Relaxed surfaces of MnTaPt2 (P4/mmm)

Miller indices refer to the conventional cell with roughly a = 2.8 Å, c = 7.7 Å. A slab's termination, or an adsorbate's site, needn't be the most stable one. Unless it was free, the lattice is the bulk crystal's, which may come from another functional.

A (102) slab (10 Mn, 20 Pt and 10 Ta atoms), relaxed in r2SCAN:
40
Lattice="5.6497 0 0 0 9.5899 0 0 0 24.0833" pbc="T T F"
Pt 1.412 6.02 7.438
Pt 4.237 6.02 7.438
Mn 0 8.389 7.375
Mn 2.825 8.389 7.375
Pt 1.412 1.273 7.48
Pt 4.237 1.273 7.48
Ta 0 3.664 7.546
Ta 2.825 3.664 7.546
Mn 0 6.323 9.655
Mn 2.825 6.323 9.655
Pt 1.412 8.706 9.687
Pt 4.237 8.706 9.687
Ta 0 1.51 9.806
Ta 2.825 1.51 9.806
Pt 1.412 3.914 9.841
Pt 4.237 3.914 9.841
Pt 1.412 6.963 11.946
Pt 4.237 6.963 11.946
Mn 0 4.597 12.042
Mn 2.825 4.597 12.042
Ta 0 9.392 12.042
Ta 2.825 9.392 12.042
Pt 1.412 2.231 12.137
Pt 4.237 2.231 12.137
Pt 1.412 5.281 14.242
Pt 4.237 5.281 14.242
Ta 0 7.685 14.278
Ta 2.825 7.685 14.278
Pt 1.412 0.489 14.397
Pt 4.237 0.489 14.397
Mn 0 2.871 14.429
Mn 2.825 2.871 14.429
Ta 0 5.531 16.537
Ta 2.825 5.531 16.537
Pt 1.412 3.175 16.645
Pt 4.237 3.175 16.645
Pt 1.412 7.921 16.603
Pt 4.237 7.921 16.603
Mn 0 0.805 16.708
Mn 2.825 0.805 16.708

A (001) slab (4 Mn, 8 Pt and 4 Ta atoms), relaxed in r2SCAN with the first 8 atoms held:
16
Lattice="3.9949 0 0 0 3.9949 0 0 0 28.5058" pbc="T T F"
Ta 0 0 11.325
Ta 1.997 1.997 11.325
Pt 1.997 0 13.307
Pt 0 1.997 13.307
Mn 0 0 15.199
Mn 1.997 1.997 15.199
Pt 1.997 0 17.091
Pt 0 1.997 17.091
Mn 0 0 7.493
Mn 1.997 1.997 7.493
Pt 1.997 0 9.31
Pt 0 1.997 9.31
Ta 0 0 19.068
Ta 1.997 1.997 19.068
Pt 1.997 0 20.926
Pt 0 1.997 20.926

A (103) slab (24 Mn, 48 Pt and 24 Ta atoms), relaxed in r2SCAN:
96
Lattice="5.6497 0 0 0 22.9666 0 0 0 26.3374" pbc="T T F"
Mn 0 0.699 7.577
Mn 2.825 0.699 7.577
Pt 1.412 14.425 7.936
Pt 4.237 14.425 7.936
Pt 1.412 2.919 8.018
Pt 4.237 2.919 8.018
Ta 0 16.64 8.485
Ta 2.825 16.64 8.485
Ta 0 5.156 8.604
Ta 2.825 5.156 8.604
Pt 1.412 18.891 8.921
Pt 4.237 18.891 8.921
Pt 1.412 7.419 9.063
Pt 4.237 7.419 9.063
Mn 0 9.645 9.241
Mn 2.825 9.645 9.241
Mn 0 21.111 9.168
Mn 2.825 21.111 9.168
Pt 1.412 0.35 9.818
Pt 4.237 0.35 9.818
Pt 1.412 11.854 9.865
Pt 4.237 11.854 9.865
Ta 0 14.135 10.236
Ta 2.825 14.135 10.236
Ta 0 2.697 10.384
Ta 2.825 2.697 10.384
Pt 1.412 16.485 10.799
Pt 4.237 16.485 10.799
Pt 1.412 5.023 10.936
Pt 4.237 5.023 10.936
Mn 0 18.862 11.171
Mn 2.825 18.862 11.171
Mn 0 7.364 11.305
Mn 2.825 7.364 11.305
Pt 1.412 21.167 11.637
Pt 4.237 21.167 11.637
Pt 1.412 9.648 11.683
Pt 4.237 9.648 11.683
Ta 0 12.014 12.241
Ta 2.825 12.014 12.241
Ta 0 0.558 12.271
Ta 2.825 0.558 12.271
Pt 1.412 14.397 12.682
Pt 4.237 14.397 12.682
Pt 1.412 2.909 12.811
Pt 4.237 2.909 12.811
Mn 0 16.714 13.1
Mn 2.825 16.714 13.1
Mn 0 5.228 13.237
Mn 2.825 5.228 13.237
Pt 1.412 19.033 13.527
Pt 4.237 19.033 13.527
Pt 1.412 7.545 13.655
Pt 4.237 7.545 13.655
Ta 0 9.928 14.096
Ta 2.825 9.928 14.096
Ta 0 21.384 14.067
Ta 2.825 21.384 14.067
Pt 1.412 0.775 14.701
Pt 4.237 0.775 14.701
Pt 1.412 12.294 14.654
Pt 4.237 12.294 14.654
Mn 0 14.578 15.032
Mn 2.825 14.578 15.032
Mn 0 3.079 15.166
Mn 2.825 3.079 15.166
Pt 1.412 16.919 15.402
Pt 4.237 16.919 15.402
Pt 1.412 5.457 15.539
Pt 4.237 5.457 15.539
Ta 0 19.245 15.953
Ta 2.825 19.245 15.953
Ta 0 7.806 16.102
Ta 2.825 7.806 16.102
Pt 1.412 10.088 16.472
Pt 4.237 10.088 16.472
Pt 1.412 21.591 16.519
Pt 4.237 21.591 16.519
Mn 0 12.297 17.097
Mn 2.825 12.297 17.097
Mn 0 0.831 17.17
Mn 2.825 0.831 17.17
Pt 1.412 14.523 17.275
Pt 4.237 14.523 17.275
Pt 1.412 3.051 17.416
Pt 4.237 3.051 17.416
Ta 0 16.785 17.734
Ta 2.825 16.785 17.734
Ta 0 5.302 17.852
Ta 2.825 5.302 17.852
Pt 1.412 19.022 18.32
Pt 4.237 19.022 18.32
Pt 1.412 7.516 18.401
Pt 4.237 7.516 18.401
Mn 0 21.243 18.761
Mn 2.825 21.243 18.761

A (101) slab (16 Mn, 32 Pt and 16 Ta atoms), relaxed in r2SCAN:
64
Lattice="5.6497 0 0 0 16.4958 0 0 0 25.516" pbc="T T F"
Ta 0 3.673 7.527
Ta 2.825 3.673 7.527
Pt 1.412 1.447 8.092
Pt 4.237 1.447 8.092
Pt 1.412 9.712 8.059
Pt 4.237 9.712 8.059
Mn 0 15.592 8.636
Mn 2.825 15.592 8.636
Mn 0 7.501 8.785
Mn 2.825 7.501 8.785
Pt 1.412 5.198 9.276
Pt 4.237 5.198 9.276
Pt 1.412 13.428 9.509
Pt 4.237 13.428 9.509
Ta 0 11.053 9.898
Ta 2.825 11.053 9.898
Ta 0 2.784 10.036
Ta 2.825 2.784 10.036
Pt 1.412 0.32 10.7
Pt 4.237 0.32 10.7
Pt 1.412 8.764 10.834
Pt 4.237 8.764 10.834
Mn 0 6.386 11.376
Mn 2.825 6.386 11.376
Mn 0 14.575 11.456
Mn 2.825 14.575 11.456
Pt 1.412 4.122 12.068
Pt 4.237 4.122 12.068
Pt 1.412 12.182 12.063
Pt 4.237 12.182 12.063
Ta 0 1.728 12.625
Ta 2.825 1.728 12.625
Ta 0 9.93 12.891
Ta 2.825 9.93 12.891
Pt 1.412 7.537 13.448
Pt 4.237 7.537 13.448
Pt 1.412 15.972 13.453
Pt 4.237 15.972 13.453
Mn 0 5.272 14.14
Mn 2.825 5.272 14.14
Mn 0 13.579 14.06
Mn 2.825 13.579 14.06
Pt 1.412 2.895 14.682
Pt 4.237 2.895 14.682
Pt 1.412 11.338 14.816
Pt 4.237 11.338 14.816
Ta 0 8.875 15.48
Ta 2.825 8.875 15.48
Ta 0 0.606 15.618
Ta 2.825 0.606 15.618
Pt 1.412 14.727 16.007
Pt 4.237 14.727 16.007
Pt 1.412 6.461 16.24
Pt 4.237 6.461 16.24
Mn 0 4.158 16.731
Mn 2.825 4.158 16.731
Mn 0 12.563 16.88
Mn 2.825 12.563 16.88
Pt 1.412 10.211 17.423
Pt 4.237 10.211 17.423
Pt 1.412 1.947 17.457
Pt 4.237 1.947 17.457
Ta 0 7.986 17.989
Ta 2.825 7.986 17.989
